Relaxed point defects in TeSO4 (Cc)

Each is one defect in a periodic cell, named by the atoms that it adds and removes. Nearby atoms may have rearranged, and its site needn't be the most stable one. Unless it was free, the lattice is the bulk crystal's, which may come from another functional.

One O vacancy (O39S10Te10, charge +2), loosely relaxed in r2SCAN:
59
Lattice="-0.6797 -6.1572 7.5817 -0.6797 6.1572 7.5817 -10.0407 0 3.7437" pbc="T T T"
O -0.998 0.656 1.27
O -2.199 -0.66 3.215
Te -2.258 1.398 3.819
O -4.924 -1.605 4.317
S -6.584 -1.522 4.68
O -2.876 3.071 5.026
O -3.278 0.572 5.178
O -8.149 1.286 5.208
Te -3.469 -1.439 5.569
O -2.148 -4.532 6.226
O -6.012 1.611 6.273
O -4.201 -3.219 6.635
S -7.687 1.585 6.588
O -7.934 3.055 6.879
O -4.505 -0.668 6.968
O -9.353 -1.254 7.136
Te -4.536 1.289 7.461
O -2.051 -1.765 7.834
O -3.4 4.664 8.084
O -7.257 -1.554 8.264
S -4.981 4.624 8.316
S -8.879 -1.508 8.524
O -5.302 3.189 8.561
O -9.146 -2.998 8.847
S -1.249 -1.284 8.944
O -5.489 0.6 8.945
O -2.247 0.69 9.045
O -6.573 -4.948 9.148
O -10.492 1.196 9.063
Te -9.439 4.724 9.363
Te -1.859 4.818 9.388
Te -5.685 -1.393 9.453
O -4.497 -4.491 10.208
O -8.403 1.497 10.169
O -2.636 2.811 10.166
S -2.021 1.439 10.373
S -10.001 1.585 10.426
S -6.098 -4.545 10.52
O -10.216 3.1 10.574
O -6.439 -3.067 10.688
O -10.514 5.53 10.779
O -3.75 -1.335 10.923
O -6.615 -0.561 10.881
O -7.728 5.041 10.899
Te -10.657 -4.898 11.13
Te -6.756 1.411 11.297
O -1.661 -1.609 12.035
O -9.923 -0.973 12.246
S -3.285 -1.596 12.311
O -7.583 3.178 12.469
O -4.81 1.143 12.573
O -7.585 0.681 12.855
Te -7.796 -1.243 13.351
S -4.474 1.487 13.989
O -10.488 1.707 13.991
O -6.029 -1.277 14.364
O -8.717 -0.512 14.815
Te -8.966 1.523 15.283
O -10.044 0.64 16.602

One O vacancy (O39S10Te10, charge +1, atomic moments summing to 0.7 μB), loosely relaxed in r2SCAN:
59
Lattice="-0.6797 -6.1572 7.5817 -0.6797 6.1572 7.5817 -10.0407 0 3.7437" pbc="T T T"
O -1.003 0.7 1.296
O -2.118 -0.538 3.259
Te -2.27 1.454 3.753
O -4.83 -1.58 4.362
S -6.526 -1.519 4.709
O -2.973 3.156 4.978
O -3.306 0.645 5.117
O -8.155 1.276 5.183
O -0.486 1.163 5.323
Te -3.385 -1.338 5.596
O -6.065 1.615 6.3
O -4.137 -3.142 6.628
S -7.695 1.59 6.561
O -7.971 3.08 6.815
O -9.305 -1.175 7.098
O -4.324 -0.601 7.064
Te -0.667 -4.823 7.411
Te -4.53 1.415 7.521
O -1.646 -2.665 8.148
O -7.227 -1.574 8.193
O -3.349 4.586 8.231
S -8.846 -1.522 8.477
S -4.955 4.623 8.479
O -9.157 -3 8.715
O -5.278 3.151 8.701
S -0.965 -1.585 8.936
O -5.536 0.618 8.913
O -6.565 -4.928 9.012
O -2.669 1.268 9.04
Te -5.677 -1.373 9.398
Te -9.518 4.768 9.368
Te -1.795 4.823 9.453
O -4.493 -4.495 10.114
O -8.415 1.565 10.119
S -6.11 -4.558 10.391
S -10.018 1.577 10.414
S -2.201 1.61 10.415
O -6.432 -3.078 10.596
O -10.284 3.077 10.574
O -2.469 3.109 10.633
O -6.658 -0.58 10.816
O -10.531 5.568 10.787
O -3.768 -1.231 10.895
O -7.657 5.015 10.931
Te -6.796 1.382 11.275
O -1.7 -1.596 12.02
O -9.551 -1.455 12.097
S -3.342 -1.531 12.289
O -7.502 3.179 12.518
O -7.753 0.635 12.738
O -4.944 1.122 12.673
Te -7.835 -1.341 13.262
O -2.88 1.533 13.774
O -10.628 1.587 13.896
S -4.508 1.533 14.045
O -6.058 -1.201 14.645
O -8.849 -0.561 14.666
Te -9.062 1.442 15.117
O -10.08 0.623 16.505

One Te vacancy (O40S10Te9, charge -4), loosely relaxed in r2SCAN:
59
Lattice="-0.6797 -6.1572 7.5817 -0.6797 6.1572 7.5817 -10.0407 0 3.7437" pbc="T T T"
O -1.006 0.777 1.719
O -2.057 -0.711 3.332
Te -2.071 1.205 3.593
O -4.887 -1.597 4.429
S -6.475 -1.567 4.764
O -7.913 1.234 5.094
O -3.149 0.563 5.154
Te -3.275 -1.389 5.649
O -5.87 1.664 6.314
S -7.549 1.5 6.473
O -4.259 -3.098 6.731
O -7.894 2.965 6.81
O -9.066 -1.28 7.037
O -4.32 -0.601 7.048
O -1.575 -1.136 7.168
O -0.704 5.459 7.247
Te -4.361 1.372 7.512
O -3.266 4.74 8.143
O -7.04 -1.67 8.217
S -8.659 -1.599 8.428
S -4.866 4.661 8.541
S -1.175 -1.368 8.613
O -9.009 -3.06 8.696
O -5.069 3.162 8.722
O -10.305 0.969 8.773
O -5.433 0.632 8.911
O -1.762 -2.603 9.096
O -2.66 1.051 9.116
O -6.61 -5.063 9.178
Te -1.636 5.069 9.231
Te -5.508 -1.348 9.469
Te -9.795 4.787 9.58
O -4.43 -4.697 10.042
O -8.452 1.709 10.079
S -9.977 1.396 10.204
O -10.599 2.78 10.405
S -5.992 -4.638 10.464
S -2.237 1.509 10.49
O -6.238 -3.134 10.622
O -2.576 2.935 10.627
O -6.642 -0.596 10.788
O -3.928 -1.02 11.024
O -7.685 4.876 10.99
Te -6.755 1.402 11.423
O -9.523 -1.787 12.005
O -1.901 -1.521 12.132
S -3.542 -1.424 12.442
O -3.932 -2.83 12.648
O -7.957 0.566 12.629
O -7.467 3.111 12.642
O -5.257 1.159 12.725
Te -8.037 -1.462 13.15
O -3.052 1.756 13.557
O -10.603 1.587 13.932
S -4.409 1.623 14.067
O -9.032 -0.709 14.582
O -6.137 -1.104 14.824
Te -9.12 1.271 15.146
O -10.156 0.553 16.543

One Te vacancy (O40S10Te9, charge -3, atomic moments summing to 0.7 μB), loosely relaxed in r2SCAN:
59
Lattice="-0.6797 -6.1572 7.5817 -0.6797 6.1572 7.5817 -10.0407 0 3.7437" pbc="T T T"
O -1.092 0.779 1.607
O -1.995 -0.694 3.324
Te -2.043 1.235 3.445
O -4.856 -1.644 4.453
S -6.462 -1.598 4.743
O -3.115 0.601 5.093
O -7.9 1.187 5.123
Te -3.234 -1.249 5.624
O -5.9 1.742 6.375
S -7.567 1.487 6.502
O -7.987 2.952 6.799
O -4.249 -3.165 6.937
O -9.008 -1.255 6.976
O -4.319 -0.549 7.03
O -1.545 -0.962 7.133
O -0.747 5.488 7.19
Te -4.391 1.418 7.569
O -6.983 -1.732 8.165
O -3.292 4.693 8.154
S -8.615 -1.605 8.358
O -8.994 -3.066 8.605
S -1.204 -1.315 8.576
S -4.89 4.608 8.651
O -10.176 1.013 8.832
O -5.464 0.611 8.927
O -5.052 3.105 8.874
O -1.901 -2.529 8.962
O -6.6 -5.094 9.203
O -2.696 1.032 9.152
Te -1.641 5.049 9.163
Te -5.512 -1.364 9.46
Te -9.779 4.865 9.526
O -4.376 -4.701 9.978
O -8.231 1.745 10.067
S -9.882 1.404 10.235
S -5.975 -4.654 10.467
S -2.215 1.536 10.491
O -10.439 2.78 10.493
O -6.207 -3.158 10.622
O -2.533 2.968 10.594
O -6.745 -0.648 10.715
O -7.652 4.909 10.981
O -4.036 -0.858 11.163
Te -6.831 1.319 11.361
O -9.58 -1.843 11.999
O -1.891 -1.492 12.091
O -3.888 -2.872 12.535
S -3.537 -1.442 12.473
O -8.023 0.525 12.585
O -7.464 3.065 12.554
Te -8.109 -1.517 13.158
O -5.388 0.937 13.275
O -3.073 1.765 13.499
O -10.587 1.59 13.874
S -4.392 1.67 14.098
O -9.093 -0.72 14.564
O -6.238 -1.2 14.972
Te -9.109 1.28 15.083
O -10.157 0.599 16.508

One S vacancy (O40S9Te10, charge -4), loosely relaxed in r2SCAN:
59
Lattice="-0.6797 -6.1572 7.5817 -0.6797 6.1572 7.5817 -10.0407 0 3.7437" pbc="T T T"
O -0.913 0.721 1.637
O -1.965 -0.745 3.258
Te -2.037 1.18 3.531
O -5.191 -1.449 4.396
S -6.695 -1.569 4.633
O -7.871 1.407 5.088
O -2.984 0.495 5.163
Te -3.276 -1.438 5.605
O -5.814 1.667 6.33
O -2.463 -4.297 6.461
S -7.464 1.533 6.492
O -1.65 -1.554 6.729
O -4.459 -3.03 6.843
O -7.824 2.964 6.935
O -9.032 -1.279 7.047
O -4.246 -0.58 7.037
O -0.693 5.432 7.182
Te -4.276 1.343 7.536
Te -1.064 -3.067 7.82
O -3.19 4.688 8.12
O -7.003 -1.724 8.212
S -8.604 -1.591 8.433
S -4.805 4.621 8.517
O -9.013 -3.041 8.728
O -10.165 1.055 8.722
O -5.006 3.133 8.762
O -5.368 0.613 8.924
O -2.563 0.87 9.075
O -6.587 -5.107 9.174
O -2.2 -2.794 9.185
Te -1.553 4.999 9.176
Te -5.455 -1.364 9.484
Te -9.753 4.78 9.513
O -4.414 -4.812 10.061
O -8.316 1.629 10.082
S -9.915 1.335 10.181
S -2.175 1.4 10.436
S -5.989 -4.69 10.474
O -10.472 2.705 10.496
O -2.557 2.823 10.523
O -6.194 -3.189 10.62
O -6.682 -0.633 10.731
O -7.894 4.847 10.807
O -4.066 -0.927 11.124
Te -6.796 1.373 11.37
O -1.962 -1.492 12.102
O -9.657 -1.663 12.202
O -3.892 -2.928 12.514
S -3.554 -1.486 12.457
O -7.619 3.067 12.458
O -7.897 0.539 12.658
O -5.14 1.247 12.87
Te -8.07 -1.486 13.17
O -10.55 1.519 13.911
S -4.657 1.685 14.269
O -8.922 -0.688 14.677
O -6.052 -1.205 14.778
Te -9.074 1.272 15.157
O -10.129 0.57 16.565

One interstitial O atom (O41S10Te10, charge -2), loosely relaxed in r2SCAN:
61
Lattice="-0.6797 -6.1572 7.5817 -0.6797 6.1572 7.5817 -10.0407 0 3.7437" pbc="T T T"
O -0.842 0.655 1.432
O -2.013 -0.631 3.304
Te -2.23 1.37 3.772
O -4.911 -1.567 4.484
S -6.509 -1.478 4.782
O -3.146 0.542 5.22
O -2.842 3.014 5.167
Te -3.318 -1.399 5.681
O -6.213 1.882 6.1
S -7.712 1.706 6.272
O -4.157 -3.193 6.864
O -9.292 -1.273 6.978
O -1.456 -1.2 7.043
O -4.268 -0.671 7.111
Te -4.636 1.325 7.773
O -6.311 0.455 8.212
O -7.404 -1.87 8.329
O -3.411 4.564 8.346
S -8.909 -1.629 8.434
S -1.052 -1.464 8.47
O -9.422 -3.073 8.636
O -2.203 1.697 8.602
S -4.986 4.578 8.624
O -1.346 -2.92 8.753
O -5.304 3.089 8.923
O -10.347 1.28 9.004
O -6.669 -5.015 9.274
Te -5.612 -1.026 9.342
Te -9.505 4.779 9.418
O -4.322 0.523 9.509
Te -1.688 4.757 9.479
S -1.965 1.62 10.067
O -4.474 -4.645 10.232
O -8.343 1.739 10.191
S -9.936 1.636 10.394
S -6.154 -4.594 10.627
O -2.353 3.015 10.617
O -10.28 3.124 10.6
O -6.385 -3.153 10.811
O -6.621 -0.416 10.832
O -3.773 -1.578 10.946
O -10.442 5.595 10.854
O -7.66 4.911 10.967
Te -10.667 -4.75 11.269
Te -6.764 1.511 11.422
O -9.482 -1.421 11.968
O -1.697 -1.598 12.092
S -3.343 -1.684 12.348
O -8.83 -4.673 12.369
O -7.51 3.227 12.703
O -7.788 0.703 12.783
O -5.046 1.173 12.785
Te -7.949 -1.329 13.23
O -10.377 1.708 13.781
O -3.048 1.378 13.981
O -8.884 -3.01 14.188
S -4.604 1.485 14.216
O -8.907 -0.541 14.651
O -6.156 -1.319 14.812
Te -9.019 1.463 15.196
O -10.138 0.615 16.472

One interstitial Te atom (O40S10Te11, charge +4), loosely relaxed in r2SCAN:
61
Lattice="-0.6797 -6.1572 7.5817 -0.6797 6.1572 7.5817 -10.0407 0 3.7437" pbc="T T T"
O -0.85 0.575 1.456
O -2.332 -1.096 2.918
Te -2.358 1.563 4.011
O -4.96 -1.472 4.462
S -6.576 -1.5 4.588
O -2.959 3.115 5.055
O -8.185 1.197 5.179
O -0.486 1.501 5.187
O -3.13 0.56 5.418
Te -3.231 -1.44 6.027
O -6.12 1.54 6.277
O -2.172 -4.556 6.435
S -7.742 1.549 6.584
O -8.017 3.027 6.789
O -3.993 -3.054 7.096
O -9.513 -0.975 7.098
O -1.595 -1.323 7.192
O -4.467 -0.605 7.18
Te -4.607 1.318 7.496
O -3.008 4.686 7.795
S -4.489 5.049 8.059
O -7.427 -1.486 8.196
O -9.353 -2.993 8.514
S -9.047 -1.518 8.453
S -1.125 -1.645 8.67
O -2.565 0.786 8.784
O -1.383 -3.114 8.876
O -6.548 -4.851 8.97
O -5.613 0.749 8.977
O -4.925 3.652 9.009
Te -1.417 4.823 9.194
Te -5.895 -1.364 9.446
Te -9.486 4.783 9.436
S -2.047 1.065 10.139
O -8.502 1.605 10.121
O -2.328 2.683 10.248
S -6.276 -4.528 10.433
O -4.678 -4.547 10.406
S -10.12 1.655 10.387
O -6.62 -3.033 10.599
O -10.336 3.117 10.729
O -7.625 4.893 10.714
O -6.853 -0.545 10.849
Te -4.1 3.474 10.752
O -3.863 -1.318 10.895
O -10.402 5.607 10.926
Te -10.566 -4.699 11.35
Te -6.987 1.421 11.326
O -9.623 -1.529 12.092
O -1.803 -1.499 12.09
S -3.373 -1.483 12.279
O -7.625 3.205 12.471
O -7.86 0.63 12.802
O -4.911 1.496 12.841
Te -7.952 -1.392 13.205
O -10.549 1.187 13.738
S -4.435 1.618 14.242
O -5.847 -1.469 14.39
O -8.703 -0.637 14.776
Te -8.982 1.338 15.144
O -10.024 0.596 16.552

One interstitial Te atom (O40S10Te11, charge +3, atomic moments summing to 0.7 μB), loosely relaxed in r2SCAN:
61
Lattice="-0.6797 -6.1572 7.5817 -0.6797 6.1572 7.5817 -10.0407 0 3.7437" pbc="T T T"
O -0.957 0.37 1.412
O -2.111 -1.665 2.848
Te -2.301 1.566 3.875
O -4.993 -1.639 4.594
S -6.647 -1.516 4.747
O -2.829 3.173 4.895
O -3.301 0.597 5.125
O -8.291 1.219 5.246
O -0.546 1.295 5.197
Te -3.467 -1.366 5.897
O -6.213 1.685 6.305
O -2.302 -4.494 6.559
S -7.843 1.592 6.637
O -9.312 -1.243 6.938
O -8.158 3.056 6.852
O -4.185 -3.011 7.037
O -4.591 -0.479 7.115
O -1.842 -1.229 7.528
Te -4.666 1.523 7.465
O -3.098 4.498 7.693
O -7.211 -1.419 8.098
S -4.678 4.83 8.098
S -8.872 -1.518 8.322
O -9.021 -3.012 8.635
O -5.165 3.442 8.568
S -1.192 -1.696 8.8
O -1.439 -3.217 8.942
Te -1.537 4.583 8.888
O -5.548 0.837 8.994
O -2.474 1.845 9.035
O -6.528 -4.991 9.073
Te -5.763 -1.255 9.377
Te -9.396 4.879 9.367
O -8.522 1.58 10.047
S -1.704 1.093 10.096
O -4.539 -4.386 10.209
S -6.131 -4.472 10.448
S -10.137 1.616 10.351
O -6.531 -3.003 10.5
O -10.368 3.092 10.551
O -6.802 -0.516 10.782
O -10.501 5.587 10.782
O -3.731 -1.062 10.938
O -7.659 5.057 10.927
Te -3.828 2.949 11.022
Te -7.028 1.416 11.283
Te -10.695 -4.734 11.415
O -2.333 1.742 11.438
O -1.62 -1.49 11.975
O -9.684 -1.632 12.099
S -3.192 -1.416 12.259
O -7.743 3.183 12.485
O -7.944 0.596 12.709
O -4.935 1.488 12.823
Te -8.021 -1.387 13.192
O -10.365 1.774 13.822
O -5.909 -1.118 14.314
S -4.569 1.663 14.276
O -8.832 -0.585 14.706
Te -8.814 1.457 15.195
O -9.953 0.664 16.525

One interstitial S atom (O40S11Te10, charge +4), loosely relaxed in r2SCAN:
61
Lattice="-0.6797 -6.1572 7.5817 -0.6797 6.1572 7.5817 -10.0407 0 3.7437" pbc="T T T"
O -0.619 0.65 1.556
Te -0.772 -1.237 2.05
O -1.932 -0.484 3.347
Te -2.138 1.478 3.677
O -4.953 -1.969 4.38
S -6.56 -1.658 4.625
O -3.377 0.602 4.898
O -7.95 1.118 5.002
O -3.063 3.08 5.014
O -0.628 1.213 5.247
Te -3.429 -1.734 5.611
O -5.771 1.769 5.843
S -7.431 1.451 6.348
O -2.227 -4.697 6.427
Te -4.104 1.312 6.588
O -7.875 2.848 6.701
O -4.44 -0.594 6.776
O -4.058 -3.115 6.909
O -9.17 -1.137 7.016
O -1.682 -1.235 7.153
O -7.199 -1.55 8.23
O -3.239 4.982 8.255
S -8.781 -1.573 8.475
S -1.207 -1.608 8.523
S -4.714 4.984 8.499
O -9.086 -3.034 8.644
O -4.927 3.038 8.629
O -1.473 -3.09 8.725
O -5.18 0.781 8.848
O -6.518 -4.943 8.875
O -2.985 1.678 9.375
Te -9.622 4.731 9.447
Te -5.723 -1.51 9.588
S -4.572 1.936 9.635
O -4.47 -4.528 9.989
O -8.615 1.542 10.128
S -6.021 -4.651 10.274
S -10.227 1.563 10.402
O -6.42 -3.151 10.556
O -10.501 3.039 10.619
O -6.792 -0.601 10.814
O -7.643 4.78 10.801
S -2.104 1.696 10.897
O -10.486 5.564 10.925
O -3.988 -1.211 11.051
O -2.258 3.124 11.229
Te -10.591 -4.752 11.28
Te -7.103 1.41 11.371
O -9.594 -1.66 11.976
O -1.899 -1.521 12.139
S -3.489 -1.552 12.427
O -7.755 3.074 12.535
O -8.046 0.556 12.742
O -5.02 1.207 12.895
Te -8.078 -1.44 13.155
O -10.777 1.497 13.984
S -4.504 1.483 14.247
O -8.989 -0.729 14.662
O -6.067 -1.081 14.807
Te -9.003 1.253 15.134
O -10.043 0.567 16.564

One interstitial S atom (O40S11Te10, charge +3, atomic moments summing to 0.7 μB), loosely relaxed in r2SCAN:
61
Lattice="-0.6797 -6.1572 7.5817 -0.6797 6.1572 7.5817 -10.0407 0 3.7437" pbc="T T T"
O -0.788 0.576 1.488
Te -0.893 -1.356 1.992
O -1.965 -0.526 3.329
Te -2.045 1.456 3.591
O -4.978 -1.848 4.475
S -6.596 -1.639 4.711
O -3.319 0.683 4.878
O -8.121 1.074 4.994
O -0.573 1.138 5.29
Te -3.418 -1.646 5.675
O -5.915 1.654 5.712
S -7.509 1.418 6.317
Te -4.151 1.504 6.446
O -2.334 -4.643 6.489
O -7.915 2.817 6.684
O -4.33 -0.414 6.848
O -4.115 -3.01 6.958
O -1.633 -1.352 7.142
O -9.218 -1.205 7.059
O -7.192 -1.527 8.24
O -3.257 4.577 8.344
S -8.791 -1.584 8.488
S -1.172 -1.623 8.546
S -4.787 4.742 8.525
O -5.261 3.097 8.615
O -9.04 -3.068 8.666
O -1.427 -3.096 8.83
O -3.269 1.602 8.806
O -6.355 -4.903 8.855
O -5.558 0.845 8.943
Te -5.693 -1.379 9.541
S -4.548 1.861 9.501
Te -9.558 4.726 9.458
O -4.29 -4.471 9.926
S -5.866 -4.599 10.234
O -8.558 1.57 10.165
S -10.179 1.537 10.422
O -6.248 -3.113 10.527
O -10.491 3.013 10.608
O -6.774 -0.61 10.874
O -7.676 4.798 10.881
O -10.52 5.554 10.88
O -3.903 -1.034 11.012
O -2.337 3.139 11.072
S -1.987 1.68 11.232
Te -10.641 -4.785 11.303
Te -7.048 1.403 11.401
O -9.573 -1.66 11.997
O -1.798 -1.428 12.07
O -3.648 -2.994 12.423
S -3.392 -1.467 12.356
O -7.72 3.077 12.603
O -8.029 0.543 12.758
O -5.121 1.277 12.985
Te -8.032 -1.443 13.169
O -10.724 1.414 14.158
S -4.585 1.563 14.331
O -8.942 -0.746 14.682
O -5.985 -1.152 14.763
Te -8.935 1.253 15.161
O -9.843 0.535 16.665

O in place of one Te atom (O41S10Te9, charge -2), loosely relaxed in r2SCAN:
60
Lattice="-0.6797 -6.1572 7.5817 -0.6797 6.1572 7.5817 -10.0407 0 3.7437" pbc="T T T"
O -1.199 0.623 1.833
Te -1.084 -1.282 1.94
O -2.094 -0.781 3.543
Te -2.154 1.214 3.552
O -4.888 -1.638 4.469
S -6.48 -1.567 4.737
O -8.088 1.2 5.103
O -3.227 0.582 5.193
Te -3.283 -1.289 5.696
O -6.03 1.637 6.326
S -7.743 1.532 6.469
O -8.041 3.025 6.73
O -1.006 -5.18 6.929
O -3.909 -3.359 7.022
O -9.251 -1.142 7.124
O -4.419 -0.633 7.084
O -1.604 -0.92 7.192
Te -4.529 1.398 7.506
O -7.153 -1.577 8.171
O -3.35 4.534 8.375
S -8.756 -1.571 8.473
O -9.043 -3.054 8.615
S -1.198 -1.363 8.592
S -4.977 4.575 8.598
O -5.269 3.079 8.768
O -1.672 -2.702 8.868
O -5.5 0.612 8.953
O -10.323 1.202 9.046
O -2.611 1.289 9.022
O -6.64 -5.079 9.141
Te -5.605 -1.34 9.428
O -4.464 -4.771 10.058
O -8.282 1.78 10.145
S -2.104 1.553 10.394
S -9.94 1.662 10.396
S -6.089 -4.673 10.46
O -10.327 3.131 10.548
O -6.3 -3.183 10.627
O -2.423 2.982 10.743
O -6.708 -0.609 10.781
O -3.893 -0.974 10.941
O -7.671 4.888 10.961
Te -6.794 1.425 11.358
O -9.517 -1.602 11.93
O -1.759 -1.575 11.922
S -3.452 -1.452 12.302
O -3.834 -2.862 12.477
O -7.463 3.088 12.594
O -7.849 0.589 12.68
O -5.013 1.059 12.973
Te -8.028 -1.456 13.096
O -2.67 1.326 13.577
O -10.505 1.684 13.775
S -4.372 1.366 14.284
O -8.975 -0.633 14.542
O -1.489 -0.484 14.521
O -6.097 -1.191 14.823
Te -9.014 1.369 14.991
O -10.133 0.647 16.338
Te -10.319 -1.245 16.847

O in place of one Te atom (O41S10Te9, charge -1, atomic moments summing to 0.7 μB), loosely relaxed in r2SCAN:
60
Lattice="-0.6797 -6.1572 7.5817 -0.6797 6.1572 7.5817 -10.0407 0 3.7437" pbc="T T T"
O -1.225 0.649 1.821
Te -1.113 -1.25 1.907
O -2.164 -0.777 3.492
Te -2.197 1.235 3.542
O -4.892 -1.666 4.424
S -6.543 -1.572 4.756
O -3.307 0.583 5.139
O -8.107 1.291 5.151
Te -3.352 -1.313 5.572
O -5.983 1.596 6.283
S -7.67 1.545 6.506
O -7.88 3.054 6.845
O -0.995 -5.166 6.939
O -3.821 -3.309 6.997
O -4.406 -0.656 7.041
O -9.298 -1.132 7.084
O -1.494 -1.038 7.253
Te -4.483 1.331 7.471
O -7.208 -1.569 8.157
O -3.414 4.601 8.301
S -8.802 -1.545 8.445
S -0.935 -1.497 8.524
S -4.996 4.576 8.544
O -9.114 -3.028 8.604
O -5.295 3.105 8.698
O -5.495 0.604 8.918
O -2.603 1.107 9.037
O -6.665 -5.062 9.128
O -1.512 -2.673 9.125
O -10.417 1.184 9.123
Te -5.63 -1.346 9.413
O -4.484 -4.724 10.025
O -8.338 1.73 10.19
S -6.108 -4.648 10.445
S -2.135 1.516 10.389
S -10 1.665 10.453
O -6.332 -3.16 10.614
O -2.489 2.963 10.613
O -10.346 3.146 10.582
O -6.723 -0.6 10.765
O -3.935 -1.012 10.923
O -7.721 4.921 10.995
Te -6.804 1.39 11.338
O -1.798 -1.553 11.941
O -9.459 -1.628 12.028
S -3.497 -1.457 12.299
O -3.86 -2.871 12.496
O -7.496 3.104 12.606
O -7.755 0.569 12.75
O -4.945 1.166 12.892
Te -7.801 -1.45 13.31
O -2.64 1.336 13.559
O -10.53 1.636 13.789
S -4.33 1.412 14.227
O -1.503 -0.462 14.546
O -8.904 -0.627 14.605
O -6.119 -1.185 14.709
Te -9.042 1.417 15.032
O -10.15 0.649 16.355
Te -10.351 -1.243 16.861

O in place of one S atom (O41S9Te10, charge +2), loosely relaxed in r2SCAN:
60
Lattice="-0.6797 -6.1572 7.5817 -0.6797 6.1572 7.5817 -10.0407 0 3.7437" pbc="T T T"
O -0.88 0.655 1.408
Te -0.96 -1.309 1.98
O -2.025 -0.578 3.355
Te -2.261 1.451 3.8
O -4.936 -1.449 4.454
S -6.618 -1.518 4.699
O -3.012 3.115 5.005
O -3.195 0.618 5.237
O -8.101 1.197 5.188
Te -3.38 -1.365 5.573
O -6.055 1.22 6.422
S -7.602 1.515 6.542
O -4.07 -3.119 6.703
O -1.369 -1.705 6.882
O -7.723 2.983 6.857
O -9.275 -1.161 7.019
O -4.128 -0.644 7.183
Te -4.403 1.261 7.641
O -1.51 -1.751 8.179
O -7.324 -1.525 8.328
O -3.391 4.769 8.299
S -8.921 -1.537 8.484
O -9.273 -2.998 8.639
S -4.887 4.621 8.593
O -1.746 -2.953 8.662
O -5.179 3.183 8.841
O -2.616 1.202 8.903
O -10.43 1.287 8.932
O -5.405 0.557 9.066
O -6.699 -4.865 9.199
Te -9.566 4.771 9.352
Te -5.696 -1.45 9.548
O -8.383 1.557 10.114
O -4.554 -4.628 10.228
S -9.997 1.589 10.341
S -2.199 1.569 10.333
S -6.165 -4.574 10.55
O -2.548 3.029 10.563
O -10.261 3.079 10.584
O -6.377 -3.074 10.819
O -10.513 5.57 10.823
O -3.851 -1.274 10.905
O -6.646 -0.591 10.946
O -7.69 4.947 10.882
Te -10.696 -4.814 11.202
Te -6.812 1.388 11.327
O -9.224 -1.753 11.987
O -1.789 -1.592 12.034
S -3.396 -1.567 12.307
O -7.522 3.174 12.545
O -7.814 0.659 12.768
O -4.985 1.119 12.786
Te -7.967 -1.334 13.192
O -2.885 1.468 13.839
O -10.65 1.629 13.834
S -4.5 1.537 14.135
O -9.074 -0.581 14.596
O -6.35 -0.926 15.088
Te -9.128 1.368 15.098
O -10.187 0.631 16.502

O in place of one S atom (O41S9Te10, charge -2), loosely relaxed in r2SCAN:
60
Lattice="-0.6797 -6.1572 7.5817 -0.6797 6.1572 7.5817 -10.0407 0 3.7437" pbc="T T T"
O -0.856 0.86 1.455
Te -0.913 -1.144 1.714
O -1.949 -0.516 3.214
Te -2.203 1.389 3.788
O -5.054 -1.653 4.484
S -6.611 -1.616 4.725
O -3.108 3.162 4.976
O -3.19 0.572 5.17
O -8.132 1.204 5.288
Te -3.335 -1.474 5.682
O -5.999 1.609 6.315
O -2.16 -4.386 6.379
S -7.599 1.488 6.657
O -4.165 -3.067 6.855
O -1.72 -1.458 7.007
O -4.376 -0.6 7.025
O -7.924 2.943 6.976
O -9.153 -1.126 7.124
Te -4.41 1.375 7.499
O -7.07 -1.647 8.175
O -3.159 4.761 8.168
O -1.916 -1.559 8.411
S -8.709 -1.602 8.461
O -9.039 -3.071 8.577
S -4.797 4.659 8.6
O -1.935 -2.975 8.75
O -4.988 3.151 8.753
O -5.433 0.637 8.923
O -2.591 1.164 8.967
O -6.534 -5.042 9.118
O -10.438 1.091 9.062
Te -5.566 -1.366 9.418
Te -9.634 4.844 9.503
O -4.423 -4.598 10.141
O -8.359 1.624 10.096
S -2.116 1.622 10.316
S -6.047 -4.611 10.446
S -9.992 1.483 10.434
O -2.352 3.1 10.434
O -6.323 -3.118 10.601
O -6.681 -0.608 10.743
O -10.377 2.923 10.674
O -7.753 4.887 10.917
O -10.572 5.654 10.867
O -3.91 -1.069 11.062
Te -6.862 1.355 11.331
Te -10.701 -4.163 11.496
O -9.353 -2.137 11.961
O -1.837 -1.6 12.11
S -3.432 -1.521 12.41
O -7.641 3.046 12.522
O -7.899 0.496 12.642
O -4.92 1.186 12.926
Te -8.031 -1.612 13.101
O -10.529 1.574 13.763
S -4.423 1.607 14.258
O -9.092 -0.728 14.475
O -6.073 -1.075 14.914
Te -9.038 1.196 14.969
O -10.094 0.584 16.426

O in place of one S atom (O41S9Te10, charge -4), loosely relaxed in r2SCAN:
60
Lattice="-0.6797 -6.1572 7.5817 -0.6797 6.1572 7.5817 -10.0407 0 3.7437" pbc="T T T"
O -0.963 0.772 1.488
Te -0.897 -1.166 1.738
O -2.081 -0.602 3.17
Te -2.27 1.337 3.73
O -5.101 -1.754 4.277
S -6.523 -1.618 4.642
O -3.351 0.563 5.059
O -8.049 1.184 5.398
Te -2.833 -1.364 5.794
O -1.153 -0.716 5.853
O -2.385 -4.505 6.402
O -5.855 1.48 6.353
S -7.482 1.47 6.725
O -4.545 -3.33 7.041
O -7.694 2.956 7.03
O -3.964 -0.575 7.215
O -9.237 -0.936 7.254
Te -4.279 1.325 7.546
O -1.793 -2.095 7.564
Te -0.982 -4.131 7.697
O -7.096 -1.576 8.163
O -3.099 4.579 8.182
S -8.738 -1.502 8.536
O -9.076 -2.97 8.574
S -4.741 4.568 8.641
O -2.185 -3.029 8.736
O -5.377 0.607 8.941
O -10.346 1.785 8.892
O -4.953 3.091 8.896
O -6.574 -5.176 9.114
O -2.58 1.079 9.098
Te -5.592 -1.336 9.425
Te -9.614 4.862 9.613
O -4.488 -4.597 10.083
O -8.344 1.679 10.118
S -9.977 1.679 10.334
S -6.098 -4.677 10.435
S -2.085 1.547 10.438
O -6.443 -3.211 10.556
O -2.318 3.017 10.563
O -6.693 -0.608 10.766
O -10.248 3.073 10.905
O -7.879 4.938 10.875
O -10.615 5.707 10.92
O -3.93 -1.025 11.035
Te -6.864 1.413 11.42
O -9.411 -2.057 12.159
O -1.914 -1.515 12.173
S -3.476 -1.521 12.389
O -3.826 -3.01 12.461
O -7.708 3.059 12.478
O -7.97 0.529 12.649
O -5.202 1.01 13.038
Te -7.983 -1.588 13.141
O -10.516 1.477 13.84
S -4.75 1.457 14.4
O -8.917 -0.706 14.638
O -6.009 -1.248 14.924
Te -8.993 1.209 15.057
O -10.062 0.64 16.515
